Relaxed structures: Fm-3m Na2O(110) on P4mm BaTiO3(110)

3 cells of Na2O(110) on 3 of BaTiO3(110), with [1-1-2] along [1-11]; the film is strained by +4.6% and +3.0% in the plane and −2.0% along its normal. The learned potential PET-MAD placed the film on the substrate, for up to three pairs of terminations. DFT then relaxed up to 6 Å on each side of the interface, with the rest of the substrate held and the rest of the film rigid, and the same atoms of each slab alone.

The interface (21 Ba, 60 Na, 93 O and 21 Ti atoms), relaxed in r2SCAN+rVV10:
195
Lattice="4.0379 5.6231 0 -8.0758 5.6231 0 0 0 51.84" pbc="T T F"
O -6.103 7.019 6.8
O -2.065 7.019 6.8
O 1.973 7.019 6.8
Ba -4.04 5.618 7.821
Ba -0.002 5.618 7.821
Ba -4.04 11.241 7.821
O -4.111 2.929 7.983
O -0.074 2.929 7.983
O -4.111 8.552 7.983
Ti -1.979 2.592 8.064
Ti -6.017 8.215 8.064
Ti -1.979 8.215 8.064
O -6.12 4.353 9.307
O -2.082 4.353 9.307
O 1.956 4.353 9.307
O -2.053 1.456 9.47
O -6.091 7.079 9.47
O -2.053 7.079 9.47
Ba 0.016 2.79 10.82
Ti -5.972 5.542 10.777
Ti -1.935 5.542 10.777
Ti 2.103 5.542 10.777
O -4.129 5.612 10.774
O -0.091 5.612 10.774
O 3.947 5.612 10.774
Ba -4.022 8.413 10.82
Ba 0.016 8.413 10.82
O -2.063 4.217 12.202
O 1.974 4.217 12.202
O -6.101 7.029 12.202
O -2.063 7.029 12.202
O 1.974 7.029 12.202
O -2.063 9.841 12.202
Ti -1.951 2.812 13.608
O -0.085 2.812 13.608
Ba -8.063 5.623 13.608
Ba -4.025 5.623 13.608
Ba 0.013 5.623 13.608
Ti -5.989 8.435 13.608
O -4.123 8.435 13.608
Ti -1.951 8.435 13.608
O -0.085 8.435 13.608
O -2.063 4.217 15.014
O 1.974 4.217 15.014
O -6.101 7.029 15.014
O -2.063 7.029 15.014
O 1.974 7.029 15.014
O -2.063 9.841 15.014
Ba -4.025 2.812 16.42
Ba 0.013 2.812 16.42
Ti -5.989 5.623 16.42
O -4.123 5.623 16.42
Ti -1.951 5.623 16.42
O -0.085 5.623 16.42
Ti 2.087 5.623 16.42
O 3.953 5.623 16.42
Ba -4.025 8.435 16.42
O -2.063 4.217 17.826
O 1.974 4.217 17.826
O -6.101 7.029 17.826
O -2.063 7.029 17.826
O 1.974 7.029 17.826
O -2.063 9.841 17.826
Ti -1.951 2.812 19.231
O -0.085 2.812 19.231
Ba -8.063 5.623 19.231
Ba -4.025 5.623 19.231
Ba 0.013 5.623 19.231
Ti -5.989 8.435 19.231
O -4.123 8.435 19.231
Ti -1.951 8.435 19.231
O -0.085 8.435 19.231
O 1.991 4.25 20.641
O -2.059 7.049 20.589
O 1.969 7.04 20.63
O -2.083 4.204 20.653
O -6.118 7.111 20.67
O -2.072 9.872 20.669
O -0.085 5.577 21.991
Ti 2.11 5.631 21.988
O 3.941 5.674 22.044
Ba -3.999 8.43 21.972
Ba -0.02 8.437 21.996
Ba 0.033 2.801 22.104
Ti -1.891 5.545 22.062
Ti -6.026 5.567 22.124
O -4.167 5.672 22.08
O -2.012 7.084 23.299
O 2.007 4.278 23.448
O 1.849 7.019 23.368
O -6.112 4.312 23.481
O -2.132 4.315 23.506
O -6.093 7.013 23.715
Ti -2.119 2.576 24.729
Ti -5.766 8.634 24.7
O -0.285 2.775 24.839
Ba -4.038 5.616 24.772
Ti -1.966 8.169 24.759
O -3.929 8.492 24.779
O -4.178 3.038 24.977
Ba 0.02 0.234 25.462
Ba -0.033 5.266 25.578
O -2.071 6.881 25.958
O 1.735 7.152 26.165
O 2.156 3.816 26.271
Na -0.192 7.92 27.33
O -0.78 4.604 27.934
O -7.446 6.44 27.865
Na -4.163 9.486 27.903
Na -1.354 2.315 27.989
Na 1.108 3.144 28.052
Na -2.397 6.352 28.123
Na -5.608 5.193 28.289
O -2.062 8.69 28.285
Na 0.595 5.381 29.638
Na 3.345 6.002 29.8
O -2.674 1.954 29.876
O 2.623 3.733 29.862
Na -2.047 4.245 29.862
O -4.018 5.732 29.875
Na -4.647 3.264 30
Na -6.042 7.108 29.977
Na -3.381 8.056 30.022
Na 1.278 3.413 31.742
O 0.654 0.957 31.765
Na -1.333 2.369 31.752
O -0.694 4.753 31.769
Na -5.396 5.184 31.807
Na -2.669 6.132 31.806
Na 0.021 7.029 31.802
Na -4.065 9.901 31.812
O -2.017 8.479 31.856
Na -0.69 0.512 33.695
O -2.704 1.92 33.694
Na -4.718 3.327 33.695
O 2.68 3.795 33.694
Na -2.036 4.261 33.695
Na 0.666 5.201 33.695
O -4.049 5.669 33.694
Na -6.064 7.075 33.695
Na -3.382 8.009 33.695
O 0.661 0.983 35.587
Na -1.353 2.389 35.588
Na 1.329 3.324 35.588
O -0.684 4.732 35.587
Na -5.401 5.198 35.588
Na -2.699 6.138 35.588
Na -0.017 7.072 35.588
O -2.031 8.48 35.587
Na -4.045 9.887 35.588
Na -0.69 0.512 37.481
O -2.704 1.92 37.48
Na -4.718 3.327 37.481
O 2.68 3.795 37.48
Na -2.036 4.261 37.481
Na 0.666 5.201 37.481
O -4.049 5.669 37.48
Na -6.064 7.075 37.481
Na -3.382 8.009 37.481
O 0.661 0.983 39.372
Na -1.353 2.389 39.373
Na 1.329 3.324 39.374
O -0.684 4.732 39.372
Na -5.401 5.198 39.374
Na -2.699 6.138 39.373
Na -0.017 7.072 39.374
O -2.031 8.48 39.372
Na -4.045 9.887 39.373
O -2.702 1.92 41.234
O 2.682 3.795 41.234
O -4.048 5.669 41.234
Na -0.692 0.513 41.256
Na -4.708 3.33 41.256
Na -2.038 4.261 41.256
Na 0.676 5.204 41.256
Na -6.054 7.078 41.256
Na -3.384 8.01 41.256
Na -1.348 2.393 43.13
Na 1.319 3.319 43.13
Na -5.411 5.194 43.13
Na -2.694 6.142 43.13
Na -0.027 7.068 43.13
Na -4.04 9.891 43.13
O 0.662 0.983 43.225
O -0.683 4.732 43.225
O -2.029 8.481 43.225
O -2.705 1.922 44.9
O 2.679 3.796 44.9
O -4.051 5.671 44.9
Na -4.588 3.37 45.054
Na -2.155 4.22 45.058
Na 0.795 5.245 45.054
Na 3.229 6.094 45.058
Na -5.934 7.119 45.054
Na -3.501 7.969 45.058

The strained slab of Fm-3m Na2O(110) alone (60 Na and 30 O atoms), relaxed in r2SCAN+rVV10:
90
Lattice="4.0379 5.6231 0 -8.0758 5.6231 0 0 0 30.24" pbc="T T F"
Na -1.227 2.421 6.601
Na 1.207 3.27 6.596
Na -5.523 5.145 6.596
Na -2.573 6.169 6.601
Na -0.139 7.019 6.596
Na -3.919 9.918 6.601
O 0.658 0.972 6.754
O -0.688 4.721 6.754
O -2.034 8.47 6.754
O -2.706 1.908 8.428
O 2.678 3.783 8.428
O -4.052 5.657 8.428
Na -0.701 0.496 8.525
Na -4.714 3.318 8.525
Na -2.047 4.245 8.525
Na 0.67 5.192 8.525
Na -6.06 7.067 8.525
Na -3.393 7.994 8.525
O 0.658 0.97 10.42
Na -1.352 2.379 10.398
Na 1.319 3.309 10.398
O -0.688 4.718 10.42
Na -5.411 5.184 10.398
Na -2.697 6.128 10.398
Na -0.027 7.058 10.398
O -2.034 8.467 10.42
Na -4.043 9.877 10.398
Na -0.695 0.499 12.281
O -2.708 1.907 12.28
Na -4.723 3.314 12.281
O 2.675 3.781 12.28
Na -2.041 4.248 12.281
Na 0.661 5.188 12.281
O -4.054 5.656 12.28
Na -6.069 7.062 12.281
Na -3.387 7.996 12.281
O 0.657 0.97 14.173
Na -1.358 2.376 14.174
Na 1.324 3.31 14.174
O -0.689 4.719 14.173
Na -5.405 5.185 14.174
Na -2.704 6.125 14.174
Na -0.022 7.059 14.174
O -2.035 8.467 14.173
Na -4.05 9.874 14.174
Na -0.695 0.499 16.067
O -2.708 1.907 16.066
Na -4.723 3.314 16.067
O 2.675 3.781 16.066
Na -2.041 4.248 16.067
Na 0.661 5.188 16.067
O -4.054 5.656 16.066
Na -6.069 7.062 16.067
Na -3.387 7.996 16.067
O 0.657 0.97 17.959
Na -1.358 2.376 17.96
Na 1.324 3.31 17.96
O -0.689 4.719 17.959
Na -5.405 5.185 17.96
Na -2.704 6.125 17.96
Na -0.022 7.059 17.96
O -2.035 8.467 17.959
Na -4.05 9.874 17.96
Na -0.697 0.499 19.843
O -2.707 1.907 19.82
Na -4.713 3.316 19.842
O 2.677 3.781 19.82
Na -2.043 4.248 19.843
Na 0.671 5.191 19.842
O -4.053 5.656 19.82
Na -6.059 7.065 19.842
Na -3.389 7.997 19.843
Na -1.353 2.38 21.716
Na 1.314 3.306 21.716
Na -5.416 5.18 21.716
Na -2.699 6.129 21.716
Na -0.032 7.055 21.716
Na -4.045 9.877 21.716
O 0.658 0.97 21.811
O -0.688 4.719 21.811
O -2.034 8.468 21.811
O -2.709 1.909 23.486
O 2.674 3.783 23.486
O -4.055 5.658 23.486
Na -4.593 3.357 23.641
Na -2.16 4.207 23.644
Na 0.791 5.231 23.641
Na 3.224 6.081 23.644
Na -5.939 7.106 23.641
Na -3.505 7.956 23.644
